Relaxed structures from a DFT study of an O vacancy in amorphous InGaZnO4 (cooled at 3 K/ps)

They can include metastable forms and reference structures, such as a clean host or a free molecule. Learned potentials proposed many of the starting structures, and made any amorphous part.

A periodic cell (Ga24In24O95Zn24), relaxed in HSE06:
167
Lattice="12.854 0 0 0 12.854 0 0 0 12.854" pbc="T T T"
In 3.44 3.976 0.025
O 0.243 7.87 0.117
In 6.099 11.787 0.43
O 12.641 2.405 0.455
O 10.672 9.812 0.612
O 5.122 2.785 0.727
O 1.877 12.825 0.719
Ga 11.928 4.059 0.835
Zn 1.303 6.192 0.827
O 10.045 0.012 0.888
In 11.671 11.547 0.911
Ga 1.737 8.893 1.033
Ga 11.612 8.368 1.133
O 7.934 10.823 1.065
In 3.72 0.99 1.241
O 7.38 6.863 1.196
O 10.262 7.068 1.15
In 5.515 5.997 1.282
O 0.408 10.197 1.329
O 7.881 2.661 1.357
O 2.532 2.742 1.531
Zn 8.629 4.531 1.614
Zn 9.618 1.731 1.656
O 3.488 5.29 1.742
In 7.119 8.879 1.699
O 10.45 3.587 1.848
O 2.94 10.143 1.785
O 0.143 5.102 1.87
O 5.588 0.365 2.034
In 0.824 1.715 2.111
O 4.907 7.878 2.097
O 1.756 7.474 2.297
O 5.803 10.449 2.42
O 12.597 12.771 2.432
In 1.527 11.497 2.547
In 6.123 2.61 2.642
O 6.112 4.757 2.821
Ga 4.313 9.502 2.757
Zn 8.883 10.926 2.848
Zn 3.428 6.838 3.006
O 2.464 0.425 3.086
O 11.823 8.251 3.071
O 8.668 8.93 3.118
Zn 3.107 3.967 3.188
In 9.984 7.036 3.347
O 8.691 5.4 3.38
O 10.12 1.231 3.508
O 10.757 11.097 3.478
Zn 6.087 12.076 3.559
In 0.37 6.272 3.658
O 4.319 2.541 3.765
O 12.794 2.518 3.848
Ga 11.405 12.824 3.834
In 10.992 3.63 3.897
Ga 7.015 5.718 4.116
O 11.39 5.609 4.215
Ga 11.753 9.712 4.221
O 7.863 11.94 4.245
O 0.644 10.523 4.328
Ga 3.592 0.997 4.397
O 7.085 2.16 4.386
O 3.732 9.418 4.507
O 1.814 4.662 4.574
O 6.676 7.5 4.584
O 3.943 6.322 4.727
O 4.558 12.326 4.783
In 8.721 1.185 5.033
Zn 8.202 8.63 5.012
Zn 1.876 9.125 5.096
O 1.229 7.364 5.204
Zn 1.176 2.908 5.328
O 9.919 7.772 5.334
O 12.013 0.123 5.557
O 10.062 2.969 5.604
O 6.66 4.942 5.745
In 4.915 7.924 5.683
O 2.496 1.496 5.771
Zn 6.367 3.033 5.904
Ga 2.45 6.067 5.855
Ga 3.982 11.106 6.028
O 11.619 9.926 6.111
Zn 7.992 11.791 6.215
Zn 11.464 1.756 6.435
In 0.245 11.433 6.374
O 5.221 9.872 6.573
O 8.429 9.883 6.56
O 2.231 10.569 6.566
Zn 10.45 6.674 6.758
O 0.21 2.677 7.115
O 3.475 7.219 7.138
O 5.061 2.451 7.158
Ga 3.549 1.493 7.276
Ga 6.935 5.726 7.347
Ga 10.191 9.683 7.308
O 1.497 5.457 7.367
O 7.715 2.855 7.546
O 11.336 5.128 7.476
O 6.277 7.511 7.48
O 3.892 12.482 7.482
In 9.614 3.89 7.62
Zn 8.57 0.999 7.664
O 8.701 5.819 7.753
Ga 0.095 4.399 7.852
In 6.752 9.584 7.886
O 10.343 1.922 7.981
O 6.859 11.775 8.025
O 10.214 8.09 8.266
O 10.219 11.145 8.427
O 0.59 12.024 8.402
O 2.587 2.272 8.59
Zn 1.775 7.006 8.554
O 5.829 5.022 8.676
In 4.701 6.872 8.814
In 2.338 10.803 8.768
Ga 5.244 12.238 8.773
In 6.138 2.83 8.92
In 0.773 1.395 8.986
O 1.931 8.821 9.175
Zn 8.729 7.081 9.318
Zn 8.502 11.553 9.474
O 8.597 0.696 9.571
O 5.167 1.006 9.628
O 0.605 3.949 9.628
Zn 2.704 3.983 9.588
O 4.282 10.873 9.583
O 3.102 5.904 9.735
O 7.528 9.716 9.749
O 9.855 3.768 9.806
Ga 10.064 1.871 9.851
Zn 11.295 7.861 9.913
O 11.856 0.985 9.974
In 11.575 11.554 9.993
O 0.181 6.847 10.087
O 7.087 6.964 10.326
O 4.787 8.24 10.45
O 12.038 9.583 10.415
O 2.05 0.521 10.557
O 6.765 3.406 10.787
Ga 3.771 1.184 10.85
Ga 0.36 5.23 10.949
Zn 6.407 5.274 10.874
O 9.932 6.752 10.89
In 0.947 8.729 11.028
Ga 6.62 8.694 11.027
O 3.549 2.992 11.078
Ga 10.007 4.885 11.209
Ga 3.945 9.807 11.212
O 2.172 10.64 11.174
O 9.661 11.518 11.174
Zn 3.462 6.726 11.507
O 9.996 1.767 11.74
Ga 1.557 12.218 11.909
O 12.522 12.197 11.92
Zn 11.928 1.307 11.964
O 11.72 4.748 11.973
Ga 9.146 0.169 12.112
O 1.844 5.294 12.089
O 5.546 10.053 12.147
O 4.914 5.566 12.193
O 4.428 0.195 12.292
O 7.341 0.318 12.279
O 2.754 8.403 12.278
O 8.022 8.584 12.314
In 6.777 2.27 12.438
Zn 9.109 10.155 12.449
O 8.722 5.069 12.536
Ga 8.846 6.947 12.759

A periodic cell (Ga24In24O95Zn24), relaxed in r2SCAN:
167
Lattice="12.854 0 0 0 12.854 0 0 0 12.854" pbc="T T T"
In 3.398 3.98 0.092
O 0.205 7.898 0.087
In 6.062 11.803 0.413
O 12.656 2.399 0.485
O 5.089 2.771 0.783
Ga 11.928 4.056 0.833
Zn 1.189 6.238 0.783
In 11.654 11.636 0.787
O 1.778 12.824 0.763
O 9.939 12.836 0.82
O 10.511 9.941 0.904
Ga 1.732 8.893 1.003
O 7.847 10.776 0.98
O 10.316 7.15 1.082
O 7.401 6.846 1.221
Ga 11.656 8.531 1.178
In 3.665 0.965 1.278
In 5.527 5.96 1.326
O 0.323 10.161 1.269
O 7.871 2.638 1.373
Zn 9.679 1.739 1.537
O 2.502 2.721 1.625
Zn 8.587 4.518 1.594
In 7.054 8.87 1.682
O 10.425 3.614 1.81
O 3.538 5.242 1.828
O 2.874 10.158 1.805
O 0.125 5.112 1.877
O 5.554 0.37 2.062
O 4.913 7.869 2.113
In 0.772 1.646 2.162
O 1.76 7.462 2.262
O 5.736 10.446 2.409
O 12.455 12.673 2.492
Zn 8.99 10.915 2.573
In 1.391 11.417 2.635
In 6.156 2.519 2.703
O 6.21 4.672 2.814
Ga 4.254 9.486 2.763
Zn 3.402 6.822 3.028
O 2.393 0.36 3.138
O 11.859 8.258 3.075
O 8.649 8.925 3.085
In 10.027 7.035 3.232
Zn 3.104 3.917 3.252
O 10.121 1.298 3.449
O 8.756 5.386 3.369
Zn 6.066 12.006 3.557
In 0.382 6.258 3.673
O 4.37 2.495 3.841
O 12.783 2.563 3.835
In 10.96 3.634 3.89
O 7.925 12.112 3.866
Ga 11.27 12.789 3.924
O 10.498 11.043 3.989
Ga 7.075 5.664 4.106
O 11.377 5.629 4.25
Ga 3.552 0.962 4.418
O 0.537 10.428 4.381
O 3.709 9.366 4.514
Ga 11.563 9.498 4.49
In 8.382 1.469 4.639
O 1.829 4.625 4.619
O 6.766 7.423 4.644
O 3.99 6.301 4.732
O 4.573 12.323 4.787
Zn 8.293 8.553 4.976
Zn 1.855 9.119 5.135
O 1.256 7.335 5.227
O 10.212 7.992 5.217
Zn 1.102 2.855 5.363
Zn 8.86 11.445 5.423
O 12.135 0.199 5.522
O 9.958 3.018 5.574
O 6.758 4.804 5.695
In 4.941 7.936 5.692
O 2.457 1.448 5.801
Zn 6.516 2.893 5.88
Ga 2.491 6.035 5.876
Ga 4.009 11.153 6.081
O 9.167 0.293 6.172
Zn 11.203 1.619 6.419
O 11.732 9.901 6.351
In 0.287 11.475 6.363
O 8.563 9.842 6.485
O 5.288 9.925 6.513
O 2.265 10.594 6.573
Zn 10.558 6.741 6.673
O 5.104 2.406 7.064
O 0.123 2.66 7.105
Ga 6.943 5.759 7.239
O 3.507 7.217 7.157
Ga 3.569 1.501 7.27
O 11.348 5.179 7.444
O 1.538 5.437 7.4
O 6.323 7.557 7.44
Ga 10.252 9.698 7.45
O 3.933 12.494 7.537
O 7.719 2.74 7.564
In 9.594 3.921 7.562
O 8.723 5.882 7.619
Ga 0.086 4.4 7.818
In 6.852 9.753 7.79
Zn 8.556 0.9 7.869
O 10.343 2.011 8.054
O 10.233 8.052 8.27
O 6.938 11.88 8.273
O 0.572 12.057 8.427
O 5.839 5.012 8.537
Zn 1.839 7.026 8.541
O 10.193 11.195 8.482
O 2.628 2.324 8.578
In 4.796 6.87 8.834
In 2.344 10.857 8.794
In 0.758 1.481 8.93
In 6.099 2.893 8.887
Ga 5.272 12.282 8.881
O 1.93 8.849 9.156
Zn 8.695 7.104 9.26
O 0.599 3.935 9.614
Zn 2.716 4.027 9.573
O 4.29 10.893 9.624
Zn 8.508 11.507 9.551
O 5.151 1.085 9.673
O 3.143 5.923 9.746
O 7.626 9.586 9.677
O 8.726 0.709 9.819
O 9.801 3.864 9.791
Ga 10.126 2.001 9.903
Zn 11.289 7.842 9.942
O 11.876 1.064 9.994
In 11.621 11.595 9.966
O 0.184 6.846 10.075
O 7.034 6.922 10.26
O 2.04 0.543 10.532
O 4.786 8.244 10.466
O 11.991 9.587 10.458
O 6.742 3.426 10.785
Ga 3.735 1.238 10.864
Ga 0.362 5.224 10.931
O 9.891 6.782 10.884
Zn 6.501 5.279 11.012
In 0.94 8.735 11.005
Ga 6.624 8.68 10.982
O 3.491 3.034 11.118
Ga 9.997 4.925 11.218
Ga 3.943 9.808 11.223
O 2.163 10.65 11.19
O 9.705 11.49 11.204
Zn 3.486 6.724 11.521
O 10.055 1.881 11.823
Ga 9.112 0.255 11.937
Zn 11.997 1.374 11.929
Ga 1.594 12.25 11.912
O 12.552 12.23 11.86
O 11.717 4.752 11.967
O 1.83 5.31 12.104
O 5.555 10.053 12.136
O 4.923 5.561 12.228
O 4.338 0.175 12.302
O 7.303 0.333 12.256
O 2.763 8.405 12.275
O 8.016 8.571 12.276
In 6.718 2.279 12.444
Zn 9.097 10.153 12.435
O 8.671 5.089 12.521
Ga 8.864 6.973 12.756

A periodic cell (Ga24In24O95Zn24), relaxed in HSE06:
167
Lattice="12.854 0 0 0 12.854 0 0 0 12.854" pbc="T T T"
In 3.4 3.98 0.103
O 0.191 7.92 0.095
In 6.07 11.811 0.385
O 12.655 2.379 0.497
O 5.098 2.771 0.78
Ga 11.932 4.035 0.839
Zn 1.146 6.251 0.768
In 11.667 11.648 0.794
O 1.795 12.81 0.759
O 9.961 12.847 0.796
O 10.522 9.968 0.91
Ga 1.725 8.889 1.014
O 7.833 10.779 0.982
O 10.301 7.183 1.093
O 7.37 6.882 1.187
Ga 11.646 8.549 1.189
In 3.669 0.959 1.265
In 5.527 5.963 1.332
O 0.329 10.173 1.273
O 7.869 2.635 1.374
Zn 9.675 1.725 1.555
O 2.512 2.702 1.616
Zn 8.607 4.51 1.605
In 7.059 8.879 1.689
O 10.437 3.598 1.83
O 3.56 5.22 1.839
O 2.861 10.138 1.837
O 0.129 5.096 1.87
O 5.549 0.355 2.032
O 4.896 7.851 2.117
In 0.785 1.639 2.161
O 1.75 7.444 2.256
O 5.733 10.421 2.403
O 12.465 12.673 2.495
Zn 8.978 10.912 2.587
In 1.394 11.417 2.633
In 6.156 2.529 2.689
O 6.228 4.678 2.81
Ga 4.256 9.467 2.767
Zn 3.398 6.807 3.028
O 2.39 0.355 3.132
O 11.845 8.279 3.079
O 8.639 8.932 3.089
In 10.045 7.038 3.238
Zn 3.122 3.904 3.258
O 8.748 5.427 3.356
O 10.123 1.277 3.458
Zn 6.059 11.997 3.53
In 0.402 6.221 3.669
O 4.387 2.473 3.825
O 12.793 2.551 3.83
In 10.983 3.625 3.895
O 7.915 12.108 3.872
Ga 11.284 12.783 3.929
O 10.502 11.048 3.995
Ga 7.076 5.674 4.111
O 11.391 5.618 4.207
Ga 3.558 0.947 4.405
O 0.54 10.435 4.384
O 3.715 9.33 4.512
Ga 11.562 9.508 4.486
In 8.387 1.461 4.631
O 1.83 4.621 4.612
O 3.978 6.296 4.744
O 6.754 7.425 4.656
O 4.561 12.301 4.766
Zn 8.293 8.545 4.976
Zn 1.859 9.116 5.115
O 1.254 7.327 5.204
O 10.203 7.974 5.218
Zn 1.109 2.846 5.365
Zn 8.856 11.454 5.428
O 12.133 0.184 5.533
O 9.97 3.025 5.567
O 6.768 4.824 5.705
In 4.932 7.926 5.696
O 2.49 1.47 5.789
Zn 6.514 2.916 5.894
Ga 2.48 6.04 5.876
Ga 4.018 11.162 6.093
O 9.154 0.303 6.171
O 11.726 9.9 6.344
Zn 11.206 1.626 6.417
In 0.284 11.462 6.362
O 8.561 9.844 6.488
O 5.279 9.916 6.519
O 2.271 10.607 6.572
Zn 10.545 6.746 6.7
O 5.102 2.444 7.085
O 0.131 2.654 7.113
O 3.499 7.216 7.158
Ga 3.579 1.518 7.27
Ga 6.939 5.765 7.256
O 11.347 5.165 7.431
O 1.519 5.442 7.388
O 6.306 7.553 7.446
Ga 10.25 9.696 7.448
O 3.962 12.519 7.507
O 7.72 2.759 7.578
In 9.598 3.925 7.567
O 8.717 5.874 7.639
Ga 0.084 4.392 7.822
In 6.846 9.757 7.779
Zn 8.563 0.927 7.866
O 10.346 2.028 8.051
O 10.24 8.057 8.275
O 6.923 11.867 8.285
O 0.587 12.046 8.414
O 10.205 11.182 8.489
O 2.615 2.309 8.579
O 5.838 5.025 8.562
Zn 1.829 7.014 8.551
In 4.775 6.878 8.825
In 2.326 10.827 8.781
In 0.766 1.446 8.921
In 6.105 2.901 8.894
Ga 5.26 12.289 8.873
O 1.917 8.843 9.164
Zn 8.697 7.095 9.28
Zn 8.508 11.503 9.541
O 0.598 3.956 9.616
Zn 2.699 4.016 9.593
O 4.258 10.905 9.598
O 5.137 1.092 9.66
O 3.144 5.922 9.745
O 7.615 9.574 9.653
O 8.743 0.708 9.809
O 9.813 3.866 9.803
Ga 10.137 2.004 9.896
Zn 11.293 7.85 9.95
O 11.887 1.049 9.977
In 11.608 11.589 9.98
O 0.186 6.854 10.099
O 7.038 6.92 10.282
O 2.034 0.553 10.547
O 4.788 8.249 10.456
O 12.006 9.595 10.456
O 6.718 3.423 10.796
Ga 3.73 1.245 10.861
Ga 0.362 5.229 10.939
O 9.901 6.778 10.887
Zn 6.447 5.279 10.993
In 0.941 8.742 11.012
Ga 6.63 8.68 10.972
O 3.479 3.035 11.135
Ga 10.006 4.927 11.23
Ga 3.944 9.814 11.199
O 2.168 10.649 11.187
O 9.697 11.493 11.198
Zn 3.474 6.723 11.524
O 10.07 1.877 11.803
Ga 9.122 0.262 11.923
Zn 12 1.368 11.922
Ga 1.595 12.245 11.909
O 12.553 12.227 11.863
O 11.726 4.744 11.978
O 1.829 5.311 12.113
O 5.551 10.079 12.103
O 4.908 5.564 12.246
O 4.348 0.193 12.293
O 7.315 0.348 12.255
O 2.745 8.408 12.274
O 8.031 8.584 12.255
In 6.718 2.28 12.45
O 8.705 5.102 12.549
Zn 9.103 10.166 12.452
Ga 8.859 6.985 12.759
